Relaxed structures from a DFT study of SiClF2 adsorbed on Si-terminated tetragonal MoSi2(112)

They can include metastable forms and reference structures, such as a clean host or a free molecule. Learned potentials proposed many of the starting structures, and made any amorphous part.

A slab (ClF2Mo24Si61), relaxed in rev-vdW-DF2 with the first 48 atoms held:
88
Lattice="12.8556 0 0 -3.222 9.6417 0 0 0 25" pbc="T T F"
Si 3.178 3.18 6
Si 9.606 3.18 6
Si -0.039 6.394 6
Si 6.389 6.394 6
Si 3.172 9.608 6
Si 9.6 9.608 6
Si 5.609 2.397 6.673
Si 12.036 2.397 6.673
Si 2.392 5.611 6.673
Si 8.82 5.611 6.673
Si -0.825 8.825 6.673
Si 5.603 8.825 6.673
Mo 1.581 1.583 7.321
Mo 8.009 1.583 7.321
Mo 4.793 4.797 7.321
Mo 11.22 4.797 7.321
Mo 1.576 8.011 7.321
Mo 8.004 8.011 7.321
Si 3.982 0.769 7.968
Si 10.41 0.769 7.968
Si 0.765 3.983 7.968
Si 7.193 3.983 7.968
Si 3.977 7.197 7.968
Si 10.404 7.197 7.968
Si 3.196 3.199 8.641
Si 9.624 3.199 8.641
Si -0.02 6.413 8.641
Si 6.407 6.413 8.641
Si 3.191 9.627 8.641
Si 9.619 9.627 8.641
Mo 5.597 2.385 9.289
Mo 12.024 2.385 9.289
Mo 2.38 5.599 9.289
Mo 8.808 5.599 9.289
Mo -0.836 8.813 9.289
Mo 5.591 8.813 9.289
Si 1.57 1.571 9.937
Si 7.997 1.571 9.937
Si 4.781 4.785 9.937
Si 11.209 4.785 9.937
Si 1.564 7.999 9.937
Si 7.992 7.999 9.937
Si 4 0.787 10.609
Si 10.428 0.787 10.609
Si 0.784 4.001 10.609
Si 7.212 4.001 10.609
Si 3.995 7.215 10.609
Si 10.423 7.215 10.609
Mo 3.19 3.19 11.262
Mo 9.613 3.194 11.261
Mo -0.03 6.403 11.264
Mo 6.402 6.405 11.264
Mo 3.185 9.618 11.265
Mo 9.62 9.615 11.257
Si 5.608 2.403 11.846
Si 12.041 2.403 11.843
Si 2.387 5.617 11.846
Si 8.816 5.618 11.846
Si -0.829 8.833 11.846
Si 5.607 8.827 11.857
Si 1.591 1.569 12.732
Si 8.029 1.564 12.734
Si 4.804 4.782 12.725
Si 11.228 4.78 12.724
Si 1.586 7.997 12.729
Si 8.007 8.013 12.739
Mo 10.45 0.799 13.144
Mo 4.026 0.806 13.168
Mo 0.806 4.02 13.174
Mo 7.234 4.023 13.175
Mo -2.416 7.232 13.169
Mo 4.012 7.229 13.161
Si 3.219 3.141 13.862
Si 9.646 3.129 13.866
Si -0.001 6.355 13.864
Si 6.403 6.373 13.855
Si 3.23 9.558 13.865
Si 9.634 9.573 13.862
Si -0.648 2.302 14.304
Si 5.838 2.285 14.313
Si 2.631 5.505 14.312
Si 9.036 5.503 14.313
Si -0.602 8.719 14.313
Si 5.828 8.705 14.438
Si 5.782 8.677 16.778
F 7.878 0.008 17.373
F 7.172 9.194 17.385
Cl 5.453 6.8 17.563

A slab (ClF2Mo24Si61), relaxed in rev-vdW-DF2 with the first 48 atoms held:
88
Lattice="12.8556 0 0 -3.222 9.6417 0 0 0 25" pbc="T T F"
Si 3.178 3.18 6
Si 9.606 3.18 6
Si -0.039 6.394 6
Si 6.389 6.394 6
Si 3.172 9.608 6
Si 9.6 9.608 6
Si 5.609 2.397 6.673
Si 12.036 2.397 6.673
Si 2.392 5.611 6.673
Si 8.82 5.611 6.673
Si -0.825 8.825 6.673
Si 5.603 8.825 6.673
Mo 1.581 1.583 7.321
Mo 8.009 1.583 7.321
Mo 4.793 4.797 7.321
Mo 11.22 4.797 7.321
Mo 1.576 8.011 7.321
Mo 8.004 8.011 7.321
Si 3.982 0.769 7.968
Si 10.41 0.769 7.968
Si 0.765 3.983 7.968
Si 7.193 3.983 7.968
Si 3.977 7.197 7.968
Si 10.404 7.197 7.968
Si 3.196 3.199 8.641
Si 9.624 3.199 8.641
Si -0.02 6.413 8.641
Si 6.407 6.413 8.641
Si 3.191 9.627 8.641
Si 9.619 9.627 8.641
Mo 5.597 2.385 9.289
Mo 12.024 2.385 9.289
Mo 2.38 5.599 9.289
Mo 8.808 5.599 9.289
Mo -0.836 8.813 9.289
Mo 5.591 8.813 9.289
Si 1.57 1.571 9.937
Si 7.997 1.571 9.937
Si 4.781 4.785 9.937
Si 11.209 4.785 9.937
Si 1.564 7.999 9.937
Si 7.992 7.999 9.937
Si 4 0.787 10.609
Si 10.428 0.787 10.609
Si 0.784 4.001 10.609
Si 7.212 4.001 10.609
Si 3.995 7.215 10.609
Si 10.423 7.215 10.609
Mo 3.19 3.191 11.264
Mo 9.615 3.189 11.264
Mo -0.026 6.404 11.267
Mo 6.409 6.401 11.257
Mo 3.18 9.623 11.261
Mo 9.613 9.618 11.262
Si 5.604 2.405 11.846
Si 12.031 2.403 11.847
Si 8.816 5.618 11.847
Si -0.824 8.831 11.846
Si 5.608 8.831 11.843
Si 2.397 5.613 11.854
Si 1.592 1.568 12.726
Si 8.017 1.567 12.724
Si 4.793 4.799 12.749
Si 11.23 4.784 12.731
Si 1.595 7.994 12.735
Si 8.013 7.997 12.73
Mo 4.017 7.227 13.14
Mo 4.023 0.809 13.176
Mo 10.45 0.806 13.174
Mo 0.8 4.014 13.162
Mo 7.229 4.018 13.168
Mo -2.407 7.233 13.169
Si 9.643 3.143 13.864
Si 3.194 3.165 13.855
Si 0.019 6.348 13.866
Si 6.421 6.36 13.864
Si 3.212 9.557 13.866
Si 9.64 9.571 13.861
Si -0.587 2.296 14.314
Si 5.825 2.29 14.313
Si 9.034 5.51 14.316
Si -0.607 8.723 14.314
Si 5.772 8.729 14.305
Si 2.601 5.506 14.432
Si 2.704 5.552 16.764
Cl 4.667 5.43 17.386
F 2.098 6.91 17.361
F 1.911 4.362 17.484

A slab (ClF2Mo24Si61), relaxed in rev-vdW-DF2 with the first 48 atoms held:
88
Lattice="12.8556 0 0 -3.222 9.6417 0 0 0 25" pbc="T T F"
Si 3.178 3.18 6
Si 9.606 3.18 6
Si -0.039 6.394 6
Si 6.389 6.394 6
Si 3.172 9.608 6
Si 9.6 9.608 6
Si 5.609 2.397 6.673
Si 12.036 2.397 6.673
Si 2.392 5.611 6.673
Si 8.82 5.611 6.673
Si -0.825 8.825 6.673
Si 5.603 8.825 6.673
Mo 1.581 1.583 7.321
Mo 8.009 1.583 7.321
Mo 4.793 4.797 7.321
Mo 11.22 4.797 7.321
Mo 1.576 8.011 7.321
Mo 8.004 8.011 7.321
Si 3.982 0.769 7.968
Si 10.41 0.769 7.968
Si 0.765 3.983 7.968
Si 7.193 3.983 7.968
Si 3.977 7.197 7.968
Si 10.404 7.197 7.968
Si 3.196 3.199 8.641
Si 9.624 3.199 8.641
Si -0.02 6.413 8.641
Si 6.407 6.413 8.641
Si 3.191 9.627 8.641
Si 9.619 9.627 8.641
Mo 5.597 2.385 9.289
Mo 12.024 2.385 9.289
Mo 2.38 5.599 9.289
Mo 8.808 5.599 9.289
Mo -0.836 8.813 9.289
Mo 5.591 8.813 9.289
Si 1.57 1.571 9.937
Si 7.997 1.571 9.937
Si 4.781 4.785 9.937
Si 11.209 4.785 9.937
Si 1.564 7.999 9.937
Si 7.992 7.999 9.937
Si 4 0.787 10.609
Si 10.428 0.787 10.609
Si 0.784 4.001 10.609
Si 7.212 4.001 10.609
Si 3.995 7.215 10.609
Si 10.423 7.215 10.609
Mo 3.188 3.186 11.268
Mo 9.618 3.197 11.268
Mo -0.045 6.407 11.303
Mo 6.4 6.401 11.265
Mo 3.179 9.611 11.261
Mo 9.618 9.595 11.268
Si 5.609 2.406 11.845
Si 8.798 5.631 11.823
Si -0.843 8.857 11.848
Si 12.052 2.385 11.863
Si 2.391 5.605 11.863
Si 5.604 8.827 11.853
Si 1.643 7.992 12.647
Si 8.01 1.549 12.712
Si 1.611 1.572 12.746
Si 4.807 4.776 12.723
Si 11.239 4.763 12.691
Si 7.997 7.984 12.749
Mo 4.053 0.823 13.166
Mo 10.455 0.8 13.157
Mo 0.81 4.013 13.176
Mo 7.232 4.015 13.165
Mo 4.024 7.238 13.173
Mo -2.423 7.248 13.303
Si 0.002 0.004 13.813
Si 9.645 3.073 13.842
Si 3.227 3.13 13.875
Si -0.012 6.269 13.913
Si 6.432 6.345 13.875
Si 3.233 9.569 13.867
Si 5.88 2.279 14.319
Si 9.125 5.322 14.296
Si 2.699 5.461 14.341
Si -0.281 8.589 14.261
Si 5.858 8.705 14.345
Si -0.616 2.317 14.384
Si 10.045 7.482 15.721
F 8.836 8.314 16.395
Cl 9.312 5.467 16.609
F -1.615 7.738 16.78

A slab (ClF2Mo24Si61), relaxed in rev-vdW-DF2 with the first 48 atoms held:
88
Lattice="12.8556 0 0 -3.222 9.6417 0 0 0 25" pbc="T T F"
Si 3.178 3.18 6
Si 9.606 3.18 6
Si -0.039 6.394 6
Si 6.389 6.394 6
Si 3.172 9.608 6
Si 9.6 9.608 6
Si 5.609 2.397 6.673
Si 12.036 2.397 6.673
Si 2.392 5.611 6.673
Si 8.82 5.611 6.673
Si -0.825 8.825 6.673
Si 5.603 8.825 6.673
Mo 1.581 1.583 7.321
Mo 8.009 1.583 7.321
Mo 4.793 4.797 7.321
Mo 11.22 4.797 7.321
Mo 1.576 8.011 7.321
Mo 8.004 8.011 7.321
Si 3.982 0.769 7.968
Si 10.41 0.769 7.968
Si 0.765 3.983 7.968
Si 7.193 3.983 7.968
Si 3.977 7.197 7.968
Si 10.404 7.197 7.968
Si 3.196 3.199 8.641
Si 9.624 3.199 8.641
Si -0.02 6.413 8.641
Si 6.407 6.413 8.641
Si 3.191 9.627 8.641
Si 9.619 9.627 8.641
Mo 5.597 2.385 9.289
Mo 12.024 2.385 9.289
Mo 2.38 5.599 9.289
Mo 8.808 5.599 9.289
Mo -0.836 8.813 9.289
Mo 5.591 8.813 9.289
Si 1.57 1.571 9.937
Si 7.997 1.571 9.937
Si 4.781 4.785 9.937
Si 11.209 4.785 9.937
Si 1.564 7.999 9.937
Si 7.992 7.999 9.937
Si 4 0.787 10.609
Si 10.428 0.787 10.609
Si 0.784 4.001 10.609
Si 7.212 4.001 10.609
Si 3.995 7.215 10.609
Si 10.423 7.215 10.609
Mo 3.198 3.187 11.257
Mo 9.618 3.19 11.267
Mo -0.031 6.409 11.26
Mo 6.401 6.404 11.262
Mo 3.182 9.617 11.264
Mo 9.612 9.619 11.264
Si 5.604 2.404 11.847
Si 2.396 5.617 11.843
Si 8.82 5.617 11.846
Si -0.829 8.833 11.845
Si 5.598 8.831 11.847
Si 12.042 2.399 11.854
Si 8.018 1.57 12.731
Si 4.802 4.783 12.73
Si 11.24 4.78 12.735
Si 1.583 7.994 12.724
Si 8.015 7.996 12.726
Si 1.581 1.585 12.75
Mo 0.806 4.013 13.14
Mo 4.018 0.804 13.168
Mo 10.444 0.8 13.162
Mo 7.237 4.019 13.169
Mo -2.41 7.237 13.176
Mo 4.017 7.233 13.174
Si 3.21 3.146 13.864
Si 9.664 3.135 13.866
Si 0.001 6.343 13.866
Si 6.428 6.357 13.861
Si 3.209 9.571 13.864
Si 9.617 9.592 13.854
Si 5.822 2.296 14.316
Si 2.561 5.515 14.305
Si 9.036 5.51 14.314
Si -0.608 8.718 14.313
Si 5.835 8.724 14.314
Si -0.611 2.293 14.431
Si -0.495 2.341 16.763
Cl 1.47 2.186 17.371
F -1.071 3.712 17.361
F 11.551 1.167 17.492

A slab (ClF2Mo24Si61), relaxed in rev-vdW-DF2 with the first 48 atoms held:
88
Lattice="12.8556 0 0 -3.222 9.6417 0 0 0 25" pbc="T T F"
Si 3.178 3.18 6
Si 9.606 3.18 6
Si -0.039 6.394 6
Si 6.389 6.394 6
Si 3.172 9.608 6
Si 9.6 9.608 6
Si 5.609 2.397 6.673
Si 12.036 2.397 6.673
Si 2.392 5.611 6.673
Si 8.82 5.611 6.673
Si -0.825 8.825 6.673
Si 5.603 8.825 6.673
Mo 1.581 1.583 7.321
Mo 8.009 1.583 7.321
Mo 4.793 4.797 7.321
Mo 11.22 4.797 7.321
Mo 1.576 8.011 7.321
Mo 8.004 8.011 7.321
Si 3.982 0.769 7.968
Si 10.41 0.769 7.968
Si 0.765 3.983 7.968
Si 7.193 3.983 7.968
Si 3.977 7.197 7.968
Si 10.404 7.197 7.968
Si 3.196 3.199 8.641
Si 9.624 3.199 8.641
Si -0.02 6.413 8.641
Si 6.407 6.413 8.641
Si 3.191 9.627 8.641
Si 9.619 9.627 8.641
Mo 5.597 2.385 9.289
Mo 12.024 2.385 9.289
Mo 2.38 5.599 9.289
Mo 8.808 5.599 9.289
Mo -0.836 8.813 9.289
Mo 5.591 8.813 9.289
Si 1.57 1.571 9.937
Si 7.997 1.571 9.937
Si 4.781 4.785 9.937
Si 11.209 4.785 9.937
Si 1.564 7.999 9.937
Si 7.992 7.999 9.937
Si 4 0.787 10.609
Si 10.428 0.787 10.609
Si 0.784 4.001 10.609
Si 7.212 4.001 10.609
Si 3.995 7.215 10.609
Si 10.423 7.215 10.609
Mo 3.19 3.184 11.263
Mo 9.627 3.181 11.253
Mo -0.029 6.412 11.26
Mo 6.392 6.41 11.258
Mo 3.182 9.621 11.272
Mo 9.615 9.615 11.262
Si 12.041 2.401 11.848
Si 8.821 5.607 11.838
Si 5.598 8.832 11.845
Si 5.601 2.405 11.859
Si 2.386 5.626 11.851
Si -0.811 8.823 11.938
Si 1.599 1.558 12.739
Si 8.028 1.588 12.723
Si 4.814 4.771 12.736
Si 11.225 4.779 12.74
Si 8.003 7.993 12.716
Si 1.567 8.012 12.76
Mo 7.245 4.022 13.126
Mo 10.411 7.212 13.132
Mo 4.055 0.839 13.248
Mo 10.451 0.805 13.176
Mo 0.806 4.017 13.169
Mo 4.018 7.234 13.177
Si 3.219 3.142 13.849
Si 0.018 6.362 13.845
Si 9.637 9.586 13.847
Si 9.635 3.163 13.858
Si 6.421 6.337 13.864
Si 3.221 9.573 13.852
Si -0.636 2.334 14.327
Si 2.669 5.465 14.326
Si 8.957 5.56 14.309
Si 5.831 8.713 14.311
Si 5.978 2.276 14.431
Si -0.868 8.537 14.555
Si 3.671 0.396 15.687
Cl 5.986 2.496 16.529
F 2.854 1.378 16.666
F 1.473 9.257 16.655
